Relaxed surfaces of C4Ta8Se8K (P-3m1)

Miller indices refer to the conventional cell with roughly a = 6.7 Å, c = 11.1 Å. A slab's termination, or an adsorbate's site, needn't be the most stable one. Unless it was free, the lattice is the bulk crystal's, which may come from another functional.

A (0001) slab with O added as an adsorbate (8 C, 2 K, 1 O, 16 Se and 16 Ta atoms), relaxed in RPBE with the first 25 atoms held:
43
Lattice="6.7496 0 0 0 11.6907 0 0 0 27.1693" pbc="T T F"
K 0 0.006 6.933
Se 0 1.981 9.405
Se 3.375 1.956 9.385
Se 1.69 4.877 9.397
Se 5.06 4.877 9.397
Se 0 7.783 9.394
Se 3.375 7.778 9.396
Se 1.706 10.699 9.406
Se 5.043 10.699 9.406
Ta 1.695 0.986 11.192
Ta 5.054 0.986 11.192
Ta 0 3.916 11.192
Ta 3.375 3.895 11.191
Ta 1.687 6.818 11.194
Ta 5.063 6.818 11.194
Ta 0 9.728 11.19
Ta 3.375 9.718 11.197
C 0 0.002 12.325
C 1.687 2.923 12.335
C 5.062 2.923 12.335
C 3.375 5.843 12.345
C 0 5.85 12.344
C 1.687 8.768 12.335
C 5.062 8.768 12.335
C 3.375 11.686 12.325
Ta 0.002 1.948 13.48
Ta 3.373 1.933 13.482
Ta 5.07 4.829 13.482
Ta 1.681 4.859 13.473
Ta 0.027 7.83 13.484
Ta 3.347 7.824 13.485
Ta 1.688 10.719 13.479
Ta 5.062 10.717 13.475
Se 5.069 6.82 15.201
Se 1.686 0.971 15.274
Se 5.064 0.97 15.274
Se 0.005 3.887 15.285
Se 3.374 3.876 15.272
Se 1.674 6.83 15.266
Se 3.376 9.758 15.28
Se 6.748 9.761 15.28
O 5.054 6.752 16.931
K 2.99 5.763 18.002

A (0001) slab with O added as an adsorbate (8 C, 2 K, 1 O, 16 Se and 16 Ta atoms), relaxed in RPBE with the first 25 atoms held:
43
Lattice="6.7496 0 0 0 11.6907 0 0 0 27.1693" pbc="T T F"
K 0 0.006 6.933
Se 0 1.981 9.405
Se 3.375 1.956 9.385
Se 1.69 4.877 9.397
Se 5.06 4.877 9.397
Se 0 7.783 9.394
Se 3.375 7.778 9.396
Se 1.706 10.699 9.406
Se 5.043 10.699 9.406
Ta 1.695 0.986 11.192
Ta 5.054 0.986 11.192
Ta 0 3.916 11.192
Ta 3.375 3.895 11.191
Ta 1.687 6.818 11.194
Ta 5.063 6.818 11.194
Ta 0 9.728 11.19
Ta 3.375 9.718 11.197
C 0 0.002 12.325
C 1.687 2.923 12.335
C 5.062 2.923 12.335
C 3.375 5.843 12.345
C 0 5.85 12.344
C 1.687 8.768 12.335
C 5.062 8.768 12.335
C 3.375 11.686 12.325
Ta 0 1.914 13.489
Ta 3.375 1.92 13.468
Ta 1.704 4.884 13.48
Ta 5.046 4.884 13.48
Ta 0 7.807 13.48
Ta 3.375 7.808 13.484
Ta 1.692 10.715 13.478
Ta 5.058 10.715 13.478
Se 3.375 3.846 15.241
Se 0 3.923 15.24
Se 1.69 0.963 15.279
Se 5.059 0.963 15.279
Se 1.685 6.834 15.278
Se 5.064 6.834 15.278
Se 0 9.751 15.274
Se 3.375 9.752 15.277
O 0 4.108 16.953
K 3.375 5.399 17.883

A (0001) slab (8 C, 2 K, 16 Se and 16 Ta atoms), relaxed in RPBE with the first 25 atoms held:
42
Lattice="6.7496 0 0 0 11.6907 0 0 0 27.1693" pbc="T T F"
K 0 0.006 6.933
Se 0 1.981 9.405
Se 3.375 1.956 9.385
Se 1.69 4.877 9.397
Se 5.06 4.877 9.397
Se 0 7.783 9.394
Se 3.375 7.778 9.396
Se 1.706 10.699 9.406
Se 5.043 10.699 9.406
Ta 1.695 0.986 11.192
Ta 5.054 0.986 11.192
Ta 0 3.916 11.192
Ta 3.375 3.895 11.191
Ta 1.687 6.818 11.194
Ta 5.063 6.818 11.194
Ta 0 9.728 11.19
Ta 3.375 9.718 11.197
C 0 0.002 12.325
C 1.687 2.923 12.335
C 5.062 2.923 12.335
C 3.375 5.843 12.345
C 0 5.85 12.344
C 1.687 8.768 12.335
C 5.062 8.768 12.335
C 3.375 11.686 12.325
Ta 0.001 1.947 13.479
Ta 3.374 1.927 13.478
Ta 1.679 4.861 13.478
Ta 5.071 4.862 13.478
Ta 3.376 7.808 13.479
Ta 6.748 7.817 13.473
Ta 1.688 10.718 13.476
Ta 5.062 10.718 13.476
Se 1.685 0.968 15.273
Se 5.064 0.967 15.273
Se 0 3.889 15.284
Se 3.375 3.865 15.263
Se 1.669 6.836 15.263
Se 5.081 6.836 15.266
Se 0 9.757 15.273
Se 3.375 9.753 15.277
K 3.366 5.834 17.742
